Relaxed structures from a DFT study of NH2 adsorbed on Ir(111) precovered with 1.9 (EtCp) per nm²

They can include metastable forms and reference structures, such as a clean host or a free molecule. Learned potentials proposed many of the starting structures, and made any amorphous part.

A slab (C21H29Ir150N), relaxed in rev-vdW-DF2 with the first 100 atoms held:
201
Lattice="13.643 0 0 -6.8215 11.8152 0 0 0 30" pbc="T T F"
Ir 1.364 0.788 6
Ir 4.093 0.788 6
Ir 6.821 0.788 6
Ir 9.55 0.788 6
Ir 12.279 0.788 6
Ir 0 3.151 6
Ir 2.729 3.151 6
Ir 5.457 3.151 6
Ir 8.186 3.151 6
Ir 10.914 3.151 6
Ir -1.364 5.514 6
Ir 1.364 5.514 6
Ir 4.093 5.514 6
Ir 6.822 5.514 6
Ir 9.55 5.514 6
Ir -2.729 7.877 6
Ir 0 7.877 6
Ir 2.729 7.877 6
Ir 5.457 7.877 6
Ir 8.186 7.877 6
Ir -4.093 10.24 6
Ir -1.364 10.24 6
Ir 1.364 10.24 6
Ir 4.093 10.24 6
Ir 6.822 10.24 6
Ir 0 0 8.228
Ir 2.729 0 8.228
Ir 5.457 0 8.228
Ir 8.186 0 8.228
Ir 10.914 0 8.228
Ir -1.364 2.363 8.228
Ir 1.364 2.363 8.228
Ir 4.093 2.363 8.228
Ir 6.822 2.363 8.228
Ir 9.55 2.363 8.228
Ir -2.729 4.726 8.228
Ir 0 4.726 8.228
Ir 2.729 4.726 8.228
Ir 5.457 4.726 8.228
Ir 8.186 4.726 8.228
Ir -4.093 7.089 8.228
Ir -1.364 7.089 8.228
Ir 1.364 7.089 8.228
Ir 4.093 7.089 8.228
Ir 6.821 7.089 8.228
Ir -5.457 9.452 8.228
Ir -2.729 9.452 8.228
Ir 0 9.452 8.228
Ir 2.729 9.452 8.228
Ir 5.457 9.452 8.228
Ir 0 1.575 10.456
Ir 2.729 1.575 10.456
Ir 5.457 1.575 10.456
Ir 8.186 1.575 10.456
Ir 10.914 1.575 10.456
Ir -1.364 3.938 10.456
Ir 1.364 3.938 10.456
Ir 4.093 3.938 10.456
Ir 6.822 3.938 10.456
Ir 9.55 3.938 10.456
Ir -2.729 6.301 10.456
Ir 0 6.301 10.456
Ir 2.729 6.301 10.456
Ir 5.457 6.301 10.456
Ir 8.186 6.301 10.456
Ir -4.093 8.665 10.456
Ir -1.364 8.665 10.456
Ir 1.364 8.665 10.456
Ir 4.093 8.665 10.456
Ir 6.821 8.665 10.456
Ir -5.457 11.027 10.456
Ir -2.729 11.027 10.456
Ir 0 11.027 10.456
Ir 2.729 11.027 10.456
Ir 5.457 11.027 10.456
Ir 1.364 0.788 12.684
Ir 4.093 0.788 12.684
Ir 6.821 0.788 12.684
Ir 9.55 0.788 12.684
Ir 12.279 0.788 12.684
Ir 0 3.151 12.684
Ir 2.729 3.151 12.684
Ir 5.457 3.151 12.684
Ir 8.186 3.151 12.684
Ir 10.914 3.151 12.684
Ir -1.364 5.514 12.684
Ir 1.364 5.514 12.684
Ir 4.093 5.514 12.684
Ir 6.822 5.514 12.684
Ir 9.55 5.514 12.684
Ir -2.729 7.877 12.684
Ir 0 7.877 12.684
Ir 2.729 7.877 12.684
Ir 5.457 7.877 12.684
Ir 8.186 7.877 12.684
Ir -4.093 10.24 12.684
Ir -1.364 10.24 12.684
Ir 1.364 10.24 12.684
Ir 4.093 10.24 12.684
Ir 6.822 10.24 12.684
Ir 0.003 0.007 14.896
Ir 2.731 0.013 14.905
Ir 10.914 0.004 14.896
Ir 4.08 2.348 14.922
Ir 6.842 2.349 14.924
Ir 12.276 2.339 14.945
Ir 1.365 2.355 14.917
Ir 9.549 2.364 14.887
Ir -2.72 4.73 14.879
Ir 0.006 4.716 14.898
Ir 2.724 4.715 14.899
Ir 5.46 4.73 14.898
Ir 8.183 4.752 14.904
Ir -1.36 7.098 14.899
Ir 1.367 7.108 14.922
Ir 4.098 7.08 14.896
Ir 6.824 7.092 14.911
Ir 9.536 7.086 14.896
Ir 2.715 9.434 14.888
Ir 5.471 9.447 14.912
Ir 8.175 9.449 14.909
Ir -2.726 9.451 14.903
Ir 0.005 9.45 14.914
Ir -1.352 11.812 14.902
Ir 1.351 11.807 14.914
Ir 9.566 4.005 17.039
Ir -4.074 8.679 17.042
Ir 4.07 8.66 17.044
Ir -5.452 11.021 17.044
Ir -2.742 11.035 17.047
Ir 2.758 10.97 17.015
Ir 5.479 1.579 17.072
Ir 6.824 3.922 17.05
Ir -1.394 3.966 17.053
Ir 4.112 3.954 17.058
Ir -2.72 6.294 17.066
Ir -0.012 6.269 17.055
Ir 2.742 6.291 17.068
Ir -1.383 8.632 17.145
Ir 5.437 11.033 17.063
Ir -0.032 1.57 17.249
Ir 8.195 1.613 17.166
Ir 10.876 1.582 17.152
Ir 1.371 3.958 17.153
Ir 5.448 6.279 17.162
Ir 2.767 1.583 17.332
Ir 8.195 6.287 17.337
Ir 1.376 8.627 17.343
Ir 6.801 8.698 17.255
Ir -0.011 11.043 17.26
N 9.56 1.545 18.785
C 0.14 2.448 19.248
C 1.336 3.345 19.193
C 5.95 6.62 19.202
C -0.889 8.898 19.191
C -0.786 10.382 19.249
C 0.568 1.077 19.302
C 2.055 1.068 19.341
C 8.274 7.18 19.337
C 6.104 8.108 19.25
C 7.501 8.45 19.3
C 1.412 9.53 19.348
C 0.595 10.774 19.312
H 9.599 0.694 19.352
C 2.527 2.432 19.352
H 9.579 2.372 19.386
C 7.348 6.074 19.362
C 0.526 8.39 19.353
H 5.293 1.587 19.545
H 2.725 6.503 19.546
H -0.82 2.801 19.631
H 4.136 3.824 19.631
H 7.108 3.952 19.628
H 5.308 8.753 19.628
H -1.608 11 19.613
H -0.025 0.264 19.724
H 9.633 4.441 19.709
H 0.218 6.295 19.694
H 7.898 9.372 19.729
H 2.599 0.233 19.786
H 1.318 4.226 19.845
H 9.273 7.143 19.777
H -1.652 8.425 19.825
H 2.406 9.522 19.799
H 0.924 11.703 19.78
H 5.184 6.184 19.858
C 3.704 2.943 20.152
C 7.538 4.814 20.177
C 0.742 7.144 20.18
C 4.804 1.944 20.475
C 2.187 6.77 20.478
C 8.972 4.512 20.594
H 4.414 1.069 21.018
H 2.735 7.599 20.954
H 5.581 2.411 21.099
H 3.281 3.337 21.099
H 6.913 4.933 21.085
H 0.206 7.317 21.136
H 9.021 3.568 21.16
H 9.382 5.303 21.24
H 2.235 5.904 21.156

A slab (C21H29Ir150N), relaxed in rev-vdW-DF2 with the first 100 atoms held:
201
Lattice="13.643 0 0 -6.8215 11.8152 0 0 0 30" pbc="T T F"
Ir 1.364 0.788 6
Ir 4.093 0.788 6
Ir 6.821 0.788 6
Ir 9.55 0.788 6
Ir 12.279 0.788 6
Ir 0 3.151 6
Ir 2.729 3.151 6
Ir 5.457 3.151 6
Ir 8.186 3.151 6
Ir 10.914 3.151 6
Ir -1.364 5.514 6
Ir 1.364 5.514 6
Ir 4.093 5.514 6
Ir 6.822 5.514 6
Ir 9.55 5.514 6
Ir -2.729 7.877 6
Ir 0 7.877 6
Ir 2.729 7.877 6
Ir 5.457 7.877 6
Ir 8.186 7.877 6
Ir -4.093 10.24 6
Ir -1.364 10.24 6
Ir 1.364 10.24 6
Ir 4.093 10.24 6
Ir 6.822 10.24 6
Ir 0 0 8.228
Ir 2.729 0 8.228
Ir 5.457 0 8.228
Ir 8.186 0 8.228
Ir 10.914 0 8.228
Ir -1.364 2.363 8.228
Ir 1.364 2.363 8.228
Ir 4.093 2.363 8.228
Ir 6.822 2.363 8.228
Ir 9.55 2.363 8.228
Ir -2.729 4.726 8.228
Ir 0 4.726 8.228
Ir 2.729 4.726 8.228
Ir 5.457 4.726 8.228
Ir 8.186 4.726 8.228
Ir -4.093 7.089 8.228
Ir -1.364 7.089 8.228
Ir 1.364 7.089 8.228
Ir 4.093 7.089 8.228
Ir 6.821 7.089 8.228
Ir -5.457 9.452 8.228
Ir -2.729 9.452 8.228
Ir 0 9.452 8.228
Ir 2.729 9.452 8.228
Ir 5.457 9.452 8.228
Ir 0 1.575 10.456
Ir 2.729 1.575 10.456
Ir 5.457 1.575 10.456
Ir 8.186 1.575 10.456
Ir 10.914 1.575 10.456
Ir -1.364 3.938 10.456
Ir 1.364 3.938 10.456
Ir 4.093 3.938 10.456
Ir 6.822 3.938 10.456
Ir 9.55 3.938 10.456
Ir -2.729 6.301 10.456
Ir 0 6.301 10.456
Ir 2.729 6.301 10.456
Ir 5.457 6.301 10.456
Ir 8.186 6.301 10.456
Ir -4.093 8.665 10.456
Ir -1.364 8.665 10.456
Ir 1.364 8.665 10.456
Ir 4.093 8.665 10.456
Ir 6.821 8.665 10.456
Ir -5.457 11.027 10.456
Ir -2.729 11.027 10.456
Ir 0 11.027 10.456
Ir 2.729 11.027 10.456
Ir 5.457 11.027 10.456
Ir 1.364 0.788 12.684
Ir 4.093 0.788 12.684
Ir 6.821 0.788 12.684
Ir 9.55 0.788 12.684
Ir 12.279 0.788 12.684
Ir 0 3.151 12.684
Ir 2.729 3.151 12.684
Ir 5.457 3.151 12.684
Ir 8.186 3.151 12.684
Ir 10.914 3.151 12.684
Ir -1.364 5.514 12.684
Ir 1.364 5.514 12.684
Ir 4.093 5.514 12.684
Ir 6.822 5.514 12.684
Ir 9.55 5.514 12.684
Ir -2.729 7.877 12.684
Ir 0 7.877 12.684
Ir 2.729 7.877 12.684
Ir 5.457 7.877 12.684
Ir 8.186 7.877 12.684
Ir -4.093 10.24 12.684
Ir -1.364 10.24 12.684
Ir 1.364 10.24 12.684
Ir 4.093 10.24 12.684
Ir 6.822 10.24 12.684
Ir 0.002 0.008 14.897
Ir 2.731 0.013 14.905
Ir 10.914 0.003 14.898
Ir 4.08 2.349 14.925
Ir 6.84 2.349 14.927
Ir 12.274 2.338 14.943
Ir 1.364 2.354 14.917
Ir 9.547 2.363 14.886
Ir -2.72 4.729 14.876
Ir 0.007 4.715 14.897
Ir 2.726 4.715 14.9
Ir 5.458 4.741 14.908
Ir 8.177 4.75 14.895
Ir -1.358 7.098 14.898
Ir 1.366 7.108 14.923
Ir 4.1 7.071 14.908
Ir 6.82 7.085 14.909
Ir 9.537 7.081 14.904
Ir 0.005 9.449 14.916
Ir 2.714 9.435 14.888
Ir 5.46 9.444 14.899
Ir -2.724 9.452 14.901
Ir 8.184 9.451 14.902
Ir -1.353 11.81 14.903
Ir 1.35 11.806 14.915
Ir 6.824 3.923 17.046
Ir -1.395 3.963 17.049
Ir 9.563 4.003 17.029
Ir -4.073 8.68 17.049
Ir 4.072 8.662 17.044
Ir -5.449 11.007 17.047
Ir -2.742 11.036 17.048
Ir 2.76 10.967 17.018
Ir 5.478 1.581 17.073
Ir 10.874 1.58 17.148
Ir 4.102 3.95 17.059
Ir -2.719 6.295 17.066
Ir -0.011 6.267 17.056
Ir 2.731 6.284 17.069
Ir -1.382 8.635 17.143
Ir 6.822 8.701 17.128
Ir 5.438 11.017 17.062
Ir -0.038 1.564 17.241
Ir 8.194 1.62 17.169
Ir 1.367 3.952 17.158
Ir 2.761 1.578 17.332
Ir 5.449 6.294 17.287
Ir 8.214 6.303 17.333
Ir -0.009 11.044 17.262
Ir 1.369 8.624 17.351
N 9.565 1.568 18.789
C 0.117 2.43 19.244
C 1.313 3.325 19.194
C 6.826 8.183 19.179
C -0.906 8.91 19.19
C -0.787 10.393 19.249
C 2.029 1.045 19.337
C 0.542 1.058 19.294
C 6.075 5.915 19.333
C 5.637 7.282 19.26
C 8.005 7.27 19.295
C 0.598 10.77 19.316
H 9.604 0.724 19.367
C 2.501 2.408 19.354
H 9.598 2.404 19.379
C 7.573 5.898 19.406
C 0.501 8.387 19.358
C 1.402 9.516 19.357
H 5.279 1.603 19.527
H -0.845 2.782 19.624
H 4.068 3.817 19.637
H 10.294 4.969 19.648
H 2.657 6.443 19.573
H 4.681 7.635 19.646
H -1.603 11.019 19.614
H -0.052 0.242 19.707
H 0.152 6.296 19.688
H 8.956 7.632 19.692
H 2.57 0.207 19.78
H 5.503 5.123 19.818
H -1.677 8.445 19.82
H 6.822 9.086 19.803
H 2.393 9.499 19.812
H 0.937 11.695 19.783
H 7.993 3.85 19.855
H 1.294 4.204 19.851
C 3.669 2.924 20.159
C 0.686 7.134 20.183
C 8.209 4.844 20.287
C 4.796 1.95 20.464
C 2.119 6.732 20.499
C 9.698 5.005 20.576
H 4.435 1.068 21.015
H 2.676 7.553 20.977
H 5.574 2.436 21.073
H 3.244 3.3 21.112
H 9.911 5.965 21.072
H 0.142 7.314 21.132
H 10.051 4.205 21.246
H 7.654 4.879 21.247
H 2.143 5.872 21.185

A slab (C21H29Ir150N), relaxed in rev-vdW-DF2 with the first 100 atoms held:
201
Lattice="13.643 0 0 -6.8215 11.8152 0 0 0 30" pbc="T T F"
Ir 1.364 0.788 6
Ir 4.093 0.788 6
Ir 6.821 0.788 6
Ir 9.55 0.788 6
Ir 12.279 0.788 6
Ir 0 3.151 6
Ir 2.729 3.151 6
Ir 5.457 3.151 6
Ir 8.186 3.151 6
Ir 10.914 3.151 6
Ir -1.364 5.514 6
Ir 1.364 5.514 6
Ir 4.093 5.514 6
Ir 6.822 5.514 6
Ir 9.55 5.514 6
Ir -2.729 7.877 6
Ir 0 7.877 6
Ir 2.729 7.877 6
Ir 5.457 7.877 6
Ir 8.186 7.877 6
Ir -4.093 10.24 6
Ir -1.364 10.24 6
Ir 1.364 10.24 6
Ir 4.093 10.24 6
Ir 6.822 10.24 6
Ir 0 0 8.228
Ir 2.729 0 8.228
Ir 5.457 0 8.228
Ir 8.186 0 8.228
Ir 10.914 0 8.228
Ir -1.364 2.363 8.228
Ir 1.364 2.363 8.228
Ir 4.093 2.363 8.228
Ir 6.822 2.363 8.228
Ir 9.55 2.363 8.228
Ir -2.729 4.726 8.228
Ir 0 4.726 8.228
Ir 2.729 4.726 8.228
Ir 5.457 4.726 8.228
Ir 8.186 4.726 8.228
Ir -4.093 7.089 8.228
Ir -1.364 7.089 8.228
Ir 1.364 7.089 8.228
Ir 4.093 7.089 8.228
Ir 6.821 7.089 8.228
Ir -5.457 9.452 8.228
Ir -2.729 9.452 8.228
Ir 0 9.452 8.228
Ir 2.729 9.452 8.228
Ir 5.457 9.452 8.228
Ir 0 1.575 10.456
Ir 2.729 1.575 10.456
Ir 5.457 1.575 10.456
Ir 8.186 1.575 10.456
Ir 10.914 1.575 10.456
Ir -1.364 3.938 10.456
Ir 1.364 3.938 10.456
Ir 4.093 3.938 10.456
Ir 6.822 3.938 10.456
Ir 9.55 3.938 10.456
Ir -2.729 6.301 10.456
Ir 0 6.301 10.456
Ir 2.729 6.301 10.456
Ir 5.457 6.301 10.456
Ir 8.186 6.301 10.456
Ir -4.093 8.665 10.456
Ir -1.364 8.665 10.456
Ir 1.364 8.665 10.456
Ir 4.093 8.665 10.456
Ir 6.821 8.665 10.456
Ir -5.457 11.027 10.456
Ir -2.729 11.027 10.456
Ir 0 11.027 10.456
Ir 2.729 11.027 10.456
Ir 5.457 11.027 10.456
Ir 1.364 0.788 12.684
Ir 4.093 0.788 12.684
Ir 6.821 0.788 12.684
Ir 9.55 0.788 12.684
Ir 12.279 0.788 12.684
Ir 0 3.151 12.684
Ir 2.729 3.151 12.684
Ir 5.457 3.151 12.684
Ir 8.186 3.151 12.684
Ir 10.914 3.151 12.684
Ir -1.364 5.514 12.684
Ir 1.364 5.514 12.684
Ir 4.093 5.514 12.684
Ir 6.822 5.514 12.684
Ir 9.55 5.514 12.684
Ir -2.729 7.877 12.684
Ir 0 7.877 12.684
Ir 2.729 7.877 12.684
Ir 5.457 7.877 12.684
Ir 8.186 7.877 12.684
Ir -4.093 10.24 12.684
Ir -1.364 10.24 12.684
Ir 1.364 10.24 12.684
Ir 4.093 10.24 12.684
Ir 6.822 10.24 12.684
Ir 0.002 0.006 14.896
Ir 2.73 0.011 14.903
Ir 10.914 0.004 14.896
Ir 4.082 2.346 14.921
Ir 6.842 2.349 14.922
Ir 12.277 2.339 14.947
Ir 1.364 2.356 14.916
Ir 9.549 2.364 14.888
Ir -2.72 4.73 14.88
Ir 0.007 4.715 14.9
Ir 2.724 4.715 14.899
Ir 5.461 4.73 14.898
Ir 8.184 4.752 14.904
Ir -1.359 7.098 14.899
Ir 1.367 7.108 14.923
Ir 4.099 7.081 14.896
Ir 6.824 7.092 14.911
Ir 9.536 7.086 14.897
Ir 2.715 9.434 14.888
Ir 5.471 9.447 14.913
Ir 8.175 9.448 14.909
Ir -2.725 9.451 14.903
Ir 0.005 9.45 14.915
Ir -1.351 11.813 14.902
Ir 1.352 11.808 14.914
Ir 6.823 3.921 17.05
Ir 9.566 4.006 17.04
Ir -4.074 8.679 17.042
Ir 4.07 8.66 17.044
Ir -5.453 11.019 17.042
Ir -2.74 11.035 17.046
Ir 2.758 10.97 17.014
Ir 5.481 1.58 17.072
Ir -1.393 3.966 17.054
Ir 4.112 3.955 17.055
Ir -2.72 6.294 17.067
Ir -0.012 6.27 17.055
Ir 2.741 6.291 17.068
Ir -1.383 8.633 17.149
Ir 5.436 11.033 17.063
Ir 8.194 1.614 17.168
Ir 10.876 1.583 17.153
Ir 1.373 3.958 17.157
Ir 5.448 6.279 17.161
Ir -0.033 1.572 17.252
Ir 2.764 1.581 17.306
Ir 8.195 6.286 17.337
Ir 1.375 8.628 17.342
Ir 6.801 8.697 17.256
Ir -0.014 11.046 17.263
N 9.561 1.546 18.785
C 1.362 3.332 19.198
C 5.947 6.619 19.203
C -0.886 8.91 19.194
C 2.065 1.048 19.319
C 0.578 1.067 19.3
C 0.161 2.442 19.258
C 2.547 2.408 19.324
C 8.272 7.176 19.339
C 6.103 8.107 19.251
C 7.5 8.447 19.301
C 1.418 9.535 19.346
C -0.777 10.396 19.254
C 0.605 10.781 19.312
H 9.602 0.693 19.351
H 9.582 2.372 19.387
C 7.344 6.07 19.364
C 0.528 8.398 19.354
H 2.725 6.504 19.543
H -0.796 2.798 19.645
H 7.091 3.949 19.644
H 5.307 8.752 19.63
H -1.594 11.019 19.622
H -0.016 0.257 19.724
H 4.115 3.826 19.702
H 9.622 4.43 19.7
H 0.22 6.303 19.698
H 7.898 9.367 19.731
H 2.617 0.215 19.762
H 9.27 7.138 19.778
H -1.648 8.439 19.831
H 2.413 9.524 19.795
H 0.94 11.71 19.776
H 4.604 2.141 19.885
H 1.354 4.214 19.851
H 5.179 6.183 19.857
C 3.776 2.842 20.085
C 7.532 4.813 20.183
C 0.745 7.152 20.181
C 2.191 6.78 20.476
C 8.967 4.505 20.59
H 2.742 7.612 20.942
H 6.915 4.941 21.096
H 0.212 7.327 21.138
H 9.018 3.564 21.159
H 9.386 5.297 21.231
H 2.242 5.922 21.163
C 3.505 2.928 21.594
H 2.684 3.626 21.818
H 3.228 1.943 22
H 4.401 3.277 22.129

A slab (C21H29Ir150N), relaxed in rev-vdW-DF2 with the first 100 atoms held:
201
Lattice="13.643 0 0 -6.8215 11.8152 0 0 0 30" pbc="T T F"
Ir 1.364 0.788 6
Ir 4.093 0.788 6
Ir 6.821 0.788 6
Ir 9.55 0.788 6
Ir 12.279 0.788 6
Ir 0 3.151 6
Ir 2.729 3.151 6
Ir 5.457 3.151 6
Ir 8.186 3.151 6
Ir 10.914 3.151 6
Ir -1.364 5.514 6
Ir 1.364 5.514 6
Ir 4.093 5.514 6
Ir 6.822 5.514 6
Ir 9.55 5.514 6
Ir -2.729 7.877 6
Ir 0 7.877 6
Ir 2.729 7.877 6
Ir 5.457 7.877 6
Ir 8.186 7.877 6
Ir -4.093 10.24 6
Ir -1.364 10.24 6
Ir 1.364 10.24 6
Ir 4.093 10.24 6
Ir 6.822 10.24 6
Ir 0 0 8.228
Ir 2.729 0 8.228
Ir 5.457 0 8.228
Ir 8.186 0 8.228
Ir 10.914 0 8.228
Ir -1.364 2.363 8.228
Ir 1.364 2.363 8.228
Ir 4.093 2.363 8.228
Ir 6.822 2.363 8.228
Ir 9.55 2.363 8.228
Ir -2.729 4.726 8.228
Ir 0 4.726 8.228
Ir 2.729 4.726 8.228
Ir 5.457 4.726 8.228
Ir 8.186 4.726 8.228
Ir -4.093 7.089 8.228
Ir -1.364 7.089 8.228
Ir 1.364 7.089 8.228
Ir 4.093 7.089 8.228
Ir 6.821 7.089 8.228
Ir -5.457 9.452 8.228
Ir -2.729 9.452 8.228
Ir 0 9.452 8.228
Ir 2.729 9.452 8.228
Ir 5.457 9.452 8.228
Ir 0 1.575 10.456
Ir 2.729 1.575 10.456
Ir 5.457 1.575 10.456
Ir 8.186 1.575 10.456
Ir 10.914 1.575 10.456
Ir -1.364 3.938 10.456
Ir 1.364 3.938 10.456
Ir 4.093 3.938 10.456
Ir 6.822 3.938 10.456
Ir 9.55 3.938 10.456
Ir -2.729 6.301 10.456
Ir 0 6.301 10.456
Ir 2.729 6.301 10.456
Ir 5.457 6.301 10.456
Ir 8.186 6.301 10.456
Ir -4.093 8.665 10.456
Ir -1.364 8.665 10.456
Ir 1.364 8.665 10.456
Ir 4.093 8.665 10.456
Ir 6.821 8.665 10.456
Ir -5.457 11.027 10.456
Ir -2.729 11.027 10.456
Ir 0 11.027 10.456
Ir 2.729 11.027 10.456
Ir 5.457 11.027 10.456
Ir 1.364 0.788 12.684
Ir 4.093 0.788 12.684
Ir 6.821 0.788 12.684
Ir 9.55 0.788 12.684
Ir 12.279 0.788 12.684
Ir 0 3.151 12.684
Ir 2.729 3.151 12.684
Ir 5.457 3.151 12.684
Ir 8.186 3.151 12.684
Ir 10.914 3.151 12.684
Ir -1.364 5.514 12.684
Ir 1.364 5.514 12.684
Ir 4.093 5.514 12.684
Ir 6.822 5.514 12.684
Ir 9.55 5.514 12.684
Ir -2.729 7.877 12.684
Ir 0 7.877 12.684
Ir 2.729 7.877 12.684
Ir 5.457 7.877 12.684
Ir 8.186 7.877 12.684
Ir -4.093 10.24 12.684
Ir -1.364 10.24 12.684
Ir 1.364 10.24 12.684
Ir 4.093 10.24 12.684
Ir 6.822 10.24 12.684
Ir 0.002 0.009 14.899
Ir 2.731 0.013 14.905
Ir 10.914 0.002 14.898
Ir 4.079 2.347 14.925
Ir 6.84 2.35 14.927
Ir 12.273 2.34 14.944
Ir 1.363 2.354 14.917
Ir 9.548 2.363 14.886
Ir -2.72 4.728 14.879
Ir 0.007 4.715 14.898
Ir 2.726 4.716 14.899
Ir 5.458 4.736 14.905
Ir 8.178 4.745 14.892
Ir -1.358 7.098 14.898
Ir 1.367 7.108 14.924
Ir 4.104 7.07 14.911
Ir 6.82 7.085 14.908
Ir 9.541 7.081 14.902
Ir 0.006 9.449 14.916
Ir 2.715 9.435 14.888
Ir 5.463 9.443 14.901
Ir -2.724 9.453 14.9
Ir 8.181 9.452 14.904
Ir -1.353 11.809 14.903
Ir 1.351 11.806 14.916
Ir 6.825 3.917 17.044
Ir 9.565 4.004 17.035
Ir -4.072 8.684 17.047
Ir 4.075 8.662 17.047
Ir -5.451 11.007 17.049
Ir -2.743 11.037 17.049
Ir 2.761 10.967 17.019
Ir 5.477 1.58 17.073
Ir 4.101 3.949 17.058
Ir -1.398 3.965 17.052
Ir -2.716 6.294 17.069
Ir -0.009 6.269 17.056
Ir 2.732 6.285 17.07
Ir -1.381 8.635 17.144
Ir 6.818 8.701 17.15
Ir 5.439 11.017 17.063
Ir -0.037 1.567 17.239
Ir 8.193 1.618 17.167
Ir 10.873 1.578 17.15
Ir 1.369 3.954 17.152
Ir 2.758 1.577 17.336
Ir 5.444 6.295 17.286
Ir 8.212 6.313 17.267
Ir -0.009 11.044 17.261
Ir 1.372 8.625 17.35
N 9.558 1.575 18.788
C 0.117 2.458 19.241
C 1.319 3.342 19.19
C 6.847 8.147 19.207
C -0.901 8.909 19.191
C -0.786 10.393 19.248
C 0.53 1.084 19.297
C 2.017 1.058 19.341
C 6.12 5.848 19.321
C 7.609 5.858 19.312
C 5.67 7.213 19.262
C 8.038 7.229 19.25
C 0.598 10.773 19.314
H 9.594 0.737 19.375
C 2.5 2.417 19.354
H 9.582 2.42 19.366
C 0.507 8.39 19.358
C 1.405 9.522 19.355
H 5.271 1.599 19.524
H -0.844 2.819 19.612
H 4.069 3.82 19.639
H 2.67 6.453 19.574
H 8.995 7.579 19.643
H -1.603 11.017 19.612
H -0.072 0.279 19.717
H 0.166 6.3 19.694
H 4.719 7.551 19.678
H 2.552 0.218 19.79
H 1.307 4.224 19.843
H 5.566 5.038 19.794
H 8.19 5.049 19.756
H -1.671 8.443 19.82
H 2.398 9.507 19.809
H 0.935 11.7 19.781
H 5.961 9.932 19.997
H 7.731 9.927 20.006
C 3.669 2.927 20.159
C 0.698 7.14 20.186
C 6.844 9.299 20.2
C 4.792 1.948 20.461
C 2.133 6.744 20.5
H 4.426 1.067 21.012
H 2.689 7.569 20.972
H 5.574 2.428 21.071
H 3.246 3.303 21.113
H 0.155 7.321 21.136
H 2.161 5.887 21.19
C 6.836 8.83 21.661
H 5.943 8.224 21.882
H 7.72 8.214 21.888
H 6.839 9.688 22.35
